Relaxed surfaces of ZnHf6Sc8N15 (R3m)

Miller indices refer to the conventional cell with roughly a = 3.2 Å, c = 117.5 Å. A slab's termination, or an adsorbate's site, needn't be the most stable one. Unless it was free, the lattice is the bulk crystal's, which may come from another functional.

A (0001) slab (6 Hf, 15 N, 8 Sc and 1 Zn atoms), relaxed in r2SCAN with the first 23 atoms held:
30
Lattice="3.1924 0 0 -1.5962 2.7647 0 0 0 53.0982" pbc="T T F"
N 0 1.843 11.781
Sc 0 0 13.116
N 1.596 0.922 14.427
Hf 0 1.843 15.71
N 0 0 16.982
Sc 1.596 0.922 18.339
N 0 1.843 19.608
Sc 0 0 20.879
N 1.596 0.922 22.24
Hf 0 1.843 23.507
N 0 0 24.777
Sc 1.596 0.922 26.142
N 0 1.843 27.406
Sc 0 0 28.679
N 1.596 0.922 30.041
Hf 0 1.843 31.306
N 0 0 32.577
Sc 1.596 0.922 33.943
N 0 1.843 35.207
Sc 0 0 36.48
N 1.596 0.922 37.842
Hf 0 1.843 39.11
N 0 0 40.38
Zn 0 0 7.408
N 0 0 9.403
Hf 1.596 0.922 10.383
Sc 1.596 0.922 41.901
N 0 1.843 42.947
Hf 0 0 44.611
N 1.596 0.922 45.384

A (0 1 -1 29) slab (30 Hf, 75 N, 40 Sc and 5 Zn atoms), relaxed in r2SCAN with the first 37 atoms held:
150
Lattice="3.1924 0 0 1.5962 47.4287 0 0 0 25.2068" pbc="T T F"
Hf 3.192 2.056 10.672
N 1.596 3.693 10.674
Sc 3.192 5.316 10.665
N 1.596 0.688 10.855
Zn 1.596 44.989 12.068
Hf 1.596 41.978 12.245
N 3.192 43.574 12.218
N 3.192 37.187 12.324
Sc 1.596 38.806 12.313
N 3.192 40.44 12.312
Sc 1.596 32.407 12.41
N 3.192 34.051 12.416
Hf 1.596 35.618 12.369
Hf 1.596 26.055 12.54
N 3.192 27.624 12.494
Sc 1.596 29.272 12.503
N 3.192 30.836 12.454
N 3.192 21.275 12.626
Sc 1.596 22.846 12.582
N 3.192 24.49 12.588
Hf 1.596 16.496 12.713
N 3.192 18.065 12.667
Sc 1.596 19.712 12.675
N 3.192 8.51 12.843
Sc 1.596 10.15 12.846
N 3.192 11.717 12.8
Sc 1.596 13.287 12.755
N 3.192 14.931 12.761
Sc 1.596 3.758 12.949
N 3.192 5.36 12.926
Hf 1.596 6.939 12.887
Hf 1.596 0.498 12.956
N 3.192 2.136 12.957
N 1.596 46.559 13.139
Zn 3.192 43.431 14.352
Hf 3.192 40.42 14.529
N 1.596 42.016 14.502
N 3.192 40.249 7.746
N 3.192 43.57 7.718
N 3.192 46.635 7.691
Zn 3.192 0.516 7.793
Sc 1.596 41.88 7.82
Hf 1.596 45.064 7.829
N 3.192 33.939 7.923
Sc 1.596 35.483 7.937
N 3.192 37.166 7.871
Hf 1.596 38.734 7.917
N 3.193 27.614 8.038
N 3.192 30.694 7.953
Sc 1.596 32.371 8.01
N 3.192 21.137 8.126
N 3.192 24.382 8.093
Sc 1.596 25.931 8.111
Hf 1.596 29.18 8.092
N 3.192 18.06 8.21
Sc 1.596 22.817 8.183
N 3.192 11.596 8.3
N 3.192 14.832 8.267
Sc 1.596 16.376 8.283
Hf 1.596 19.624 8.265
N 3.192 2.31 8.447
N 3.192 5.281 8.396
N 3.192 8.513 8.367
Hf 1.596 10.084 8.441
Sc 1.596 13.263 8.356
Hf 1.596 3.75 8.544
Sc 1.596 6.897 8.453
Zn 3.192 46.517 9.836
N 1.595 45.11 9.918
N 1.596 38.731 9.998
N 1.596 41.945 9.999
Hf 3.192 43.447 9.989
N 1.596 32.379 10.149
N 1.596 35.59 10.092
Hf 3.192 37.139 10.134
Sc 3.192 40.382 10.059
N 1.596 29.186 10.173
Sc 3.192 33.96 10.169
N 1.596 19.627 10.346
N 1.596 22.82 10.321
Sc 3.192 24.406 10.339
N 1.596 26.031 10.27
Hf 3.192 27.584 10.3
Sc 3.192 30.833 10.254
N 1.596 16.476 10.443
Sc 3.192 21.279 10.428
N 1.596 10.08 10.524
N 1.596 13.268 10.496
Sc 3.192 14.85 10.512
Hf 3.192 18.026 10.473
N 1.596 6.922 10.61
Hf 3.192 8.478 10.645
Sc 3.193 11.722 10.603
Sc 3.192 37.2 14.544
Hf 3.192 34.075 14.605
N 1.596 35.622 14.645
N 1.596 38.852 14.639
Sc 3.192 27.704 14.743
Sc 3.192 30.83 14.651
N 1.596 32.473 14.735
Sc 3.192 21.279 14.828
Hf 3.193 24.523 14.783
N 1.596 26.078 14.811
N 1.596 29.285 14.76
Sc 3.192 18.149 14.917
N 1.596 19.732 14.933
N 1.596 22.927 14.909
Sc 3.192 11.72 15
Hf 3.192 14.97 14.957
N 1.596 16.523 14.985
Hf 3.193 5.393 15.129
Sc 3.192 8.594 15.089
N 1.596 10.172 15.109
N 1.596 13.369 15.083
Sc 3.192 2.188 15.19
N 1.596 3.797 15.244
N 1.596 6.961 15.155
N 1.596 0.565 15.267
Hf 1.596 46.341 15.263
N 3.193 44.974 15.464
Hf 1.596 38.792 16.731
Hf 1.596 32.467 16.817
Sc 1.596 35.654 16.797
N 3.192 40.316 16.782
Sc 1.596 29.288 16.899
N 3.192 34.04 16.886
N 3.192 37.286 16.866
Hf 1.596 22.929 16.991
N 3.192 24.495 17.045
Sc 1.596 26.175 16.972
N 3.192 27.722 16.987
N 3.192 30.96 16.955
Zn 1.596 41.742 16.998
Sc 1.596 16.623 17.144
Sc 1.596 19.739 17.072
N 3.193 21.416 17.129
Sc 1.596 10.181 17.246
Hf 1.596 13.372 17.164
N 3.192 14.939 17.217
N 3.192 18.172 17.161
Hf 1.597 3.813 17.335
Sc 1.596 7.061 17.314
N 3.192 8.608 17.329
N 3.193 11.858 17.302
Sc 1.596 0.615 17.439
N 3.192 5.379 17.39
N 3.193 2.29 17.475
Hf 3.192 44.713 17.513
N 1.596 46.518 17.491
N 1.596 43.48 17.747

A (0 1 -1 32) slab (30 Hf, 75 N, 40 Sc and 5 Zn atoms), relaxed in r2SCAN with the first 45 atoms held:
150
Lattice="3.1924 0 0 0 49.0397 0 0 0 25.105" pbc="T T F"
N 0 14.961 10.732
Hf 1.596 16.528 10.758
N 0 18.097 10.786
Sc 1.596 19.716 10.85
N 0 21.348 10.925
Hf 1.596 22.887 10.93
Zn 1.596 25.903 10.894
N 0 24.483 10.978
Hf 0 28.796 11.918
N 1.596 27.422 12.037
N 1.596 30.432 11.995
Sc 0 32.053 12.062
N 1.596 33.655 12.114
Hf 0 35.234 12.149
N 1.596 36.805 12.178
Sc 0 38.443 12.258
N 1.596 40.011 12.284
Sc 0 41.58 12.312
N 1.596 43.222 12.395
Hf 0 44.789 12.42
N 1.596 46.357 12.447
Sc 0 48.002 12.532
N 1.596 0.527 12.556
Sc 0 2.098 12.585
N 1.596 3.74 12.667
Hf 0 5.305 12.692
N 1.596 6.875 12.72
Sc 0 8.52 12.805
N 1.596 10.085 12.829
Sc 0 11.656 12.858
N 1.596 13.298 12.941
Hf 0 14.865 12.967
N 1.596 16.435 12.995
Sc 0 18.053 13.059
N 1.596 19.685 13.134
Hf 0 21.224 13.139
Zn 0 24.241 13.103
N 1.596 22.82 13.187
Hf 1.596 27.134 14.127
N 0 25.759 14.246
N 0 28.769 14.204
Sc 1.596 30.391 14.271
N 0 31.992 14.323
Hf 1.596 33.571 14.358
N 0 35.142 14.387
N 1.596 30.977 7.59
Hf 0 32.271 7.619
N 1.596 33.914 7.614
Sc 0 35.428 7.714
N 1.596 37.063 7.72
N 1.596 40.126 7.784
Hf 0 38.617 7.858
Sc 0 41.784 7.919
N 1.596 43.349 7.902
Sc 0 44.888 7.99
N 1.596 46.569 7.996
N 1.596 0.606 8.055
Hf 0 48.128 8.123
Sc 0 2.278 8.189
N 1.596 3.847 8.173
Sc 0 5.393 8.262
N 1.596 7.079 8.268
N 1.596 10.159 8.332
Hf 0 8.641 8.397
Sc 0 11.838 8.468
N 1.596 13.405 8.46
Sc 0 14.951 8.548
N 1.596 16.631 8.534
N 1.596 19.732 8.559
Hf 0 18.207 8.663
Sc 0 21.346 8.712
N 1.596 23.044 8.675
Hf 0 24.524 8.839
N 1.596 26.091 8.767
Zn 0 27.381 8.888
Hf 1.596 30.434 9.562
N 0 32.125 9.734
N 0 29.061 9.767
Sc 1.596 33.761 9.893
N 0 35.347 9.883
N 0 38.506 9.94
Hf 1.596 36.907 9.987
Sc 1.596 40.133 10.092
N 0 41.683 10.058
Sc 1.596 43.255 10.146
N 0 44.881 10.153
N 0 48.032 10.203
N 0 2.182 10.326
Hf 1.596 46.429 10.256
Sc 1.596 0.636 10.361
Sc 1.596 3.763 10.416
N 0 5.391 10.424
Hf 1.596 6.94 10.526
N 0 8.547 10.475
Sc 1.596 10.19 10.633
N 0 11.742 10.602
Sc 1.596 13.325 10.701
Sc 1.596 36.775 14.42
N 0 38.357 14.515
Sc 1.596 39.911 14.479
N 0 41.554 14.64
Hf 1.596 43.158 14.589
N 0 44.708 14.691
Sc 1.596 46.336 14.698
Sc 1.596 0.425 14.755
N 0 47.915 14.789
N 0 2.066 14.912
Hf 1.596 3.668 14.861
N 0 5.218 14.961
Sc 1.596 6.843 14.967
Sc 1.596 9.968 15.025
N 0 8.419 15.059
Hf 1.596 13.195 15.131
N 0 11.594 15.181
N 0 14.743 15.24
Sc 1.596 16.309 15.21
N 0 20.908 15.304
N 0 17.899 15.37
Hf 1.596 19.656 15.377
Hf 0 25.551 16.385
N 1.596 27.291 16.355
Sc 0 28.77 16.396
N 1.596 30.411 16.525
Hf 0 31.935 16.45
N 1.596 33.489 16.6
Sc 0 35.154 16.57
Sc 0 38.268 16.649
N 1.596 36.706 16.656
Hf 0 41.461 16.719
N 1.596 39.943 16.784
N 1.596 43.022 16.847
Sc 0 44.707 16.852
N 1.596 46.253 16.941
Sc 0 47.821 16.926
Hf 0 1.971 16.992
N 1.596 24.49 17.001
N 1.596 0.455 17.06
N 1.596 3.532 17.119
Sc 0 5.212 17.125
N 1.596 6.753 17.212
Sc 0 8.319 17.198
N 1.596 9.978 17.332
Hf 0 11.492 17.263
N 1.596 13.052 17.409
Sc 0 14.663 17.399
Hf 0 17.806 17.439
N 1.596 16.267 17.515
N 1.596 19.261 17.548
Zn 0 20.825 17.615
Zn 1.596 22.737 17.61

A (0001) slab (24 Hf, 60 N, 32 Sc and 4 Zn atoms), relaxed in r2SCAN with the first 96 atoms held:
120
Lattice="3.1924 0 0 0 11.0586 0 0 0 54.1823" pbc="T T F"
N 0 1.843 11.781
N 1.596 4.608 11.781
N 0 7.372 11.781
N 1.596 10.137 11.781
Sc 0 0 13.116
Sc 1.596 2.765 13.116
Sc 0 5.529 13.116
Sc 1.596 8.294 13.116
N 1.596 0.922 14.427
N 0 3.686 14.427
N 1.596 6.451 14.427
N 0 9.216 14.427
Hf 0 1.843 15.71
Hf 1.596 4.608 15.71
Hf 0 7.372 15.71
Hf 1.596 10.137 15.71
N 0 0 16.982
N 1.596 2.765 16.982
N 0 5.529 16.982
N 1.596 8.294 16.982
Sc 1.596 0.922 18.339
Sc 0 3.686 18.339
Sc 1.596 6.451 18.339
Sc 0 9.216 18.339
N 0 1.843 19.608
N 1.596 4.608 19.608
N 0 7.372 19.608
N 1.596 10.137 19.608
Sc 0 0 20.879
Sc 1.596 2.765 20.879
Sc 0 5.529 20.879
Sc 1.596 8.294 20.879
N 1.596 0.922 22.24
N 0 3.686 22.24
N 1.596 6.451 22.24
N 0 9.216 22.24
Hf 0 1.843 23.507
Hf 1.596 4.608 23.507
Hf 0 7.372 23.507
Hf 1.596 10.137 23.507
N 0 0 24.777
N 1.596 2.765 24.777
N 0 5.529 24.777
N 1.596 8.294 24.777
Sc 1.596 0.922 26.142
Sc 0 3.686 26.142
Sc 1.596 6.451 26.142
Sc 0 9.216 26.142
N 0 1.843 27.406
N 1.596 4.608 27.406
N 0 7.372 27.406
N 1.596 10.137 27.406
Sc 0 0 28.679
Sc 1.596 2.765 28.679
Sc 0 5.529 28.679
Sc 1.596 8.294 28.679
N 1.596 0.922 30.041
N 0 3.686 30.041
N 1.596 6.451 30.041
N 0 9.216 30.041
Hf 0 1.843 31.306
Hf 1.596 4.608 31.306
Hf 0 7.372 31.306
Hf 1.596 10.137 31.306
N 0 0 32.577
N 1.596 2.765 32.577
N 0 5.529 32.577
N 1.596 8.294 32.577
Sc 1.596 0.922 33.943
Sc 0 3.686 33.943
Sc 1.596 6.451 33.943
Sc 0 9.216 33.943
N 0 1.843 35.207
N 1.596 4.608 35.207
N 0 7.372 35.207
N 1.596 10.137 35.207
Sc 0 0 36.48
Sc 1.596 2.765 36.48
Sc 0 5.529 36.48
Sc 1.596 8.294 36.48
N 1.596 0.922 37.842
N 0 3.686 37.842
N 1.596 6.451 37.842
N 0 9.216 37.842
Hf 0 1.843 39.11
Hf 1.596 4.608 39.11
Hf 0 7.372 39.11
Hf 1.596 10.137 39.11
N 0 0 40.38
N 1.596 2.765 40.38
N 0 5.529 40.38
N 1.596 8.294 40.38
Sc 1.596 0.922 41.712
Sc 0 3.686 41.712
Sc 1.596 6.451 41.712
Sc 0 9.216 41.712
Zn 0 1.802 8.416
N 1.596 2.697 9.273
N 0 0.093 9.397
N 1.596 8.31 9.403
N 0 5.51 9.456
Hf 0 9.19 10.237
Hf 1.596 6.488 10.284
Hf 0 3.786 10.373
Hf 1.596 0.84 10.526
N 0 1.857 42.989
N 1.596 4.624 42.969
N 0 7.375 42.963
N 1.596 10.109 42.976
Hf 0 5.527 44.364
Hf 1.596 8.299 44.368
Hf 0 0.008 44.496
Hf 1.596 2.728 44.462
N 1.596 0.924 45.341
N 0 3.716 45.402
N 1.596 6.451 45.352
N 0 9.167 45.403
Zn 0 8.238 47.117
Zn 0 4.392 47.238
Zn 1.596 6.311 47.471
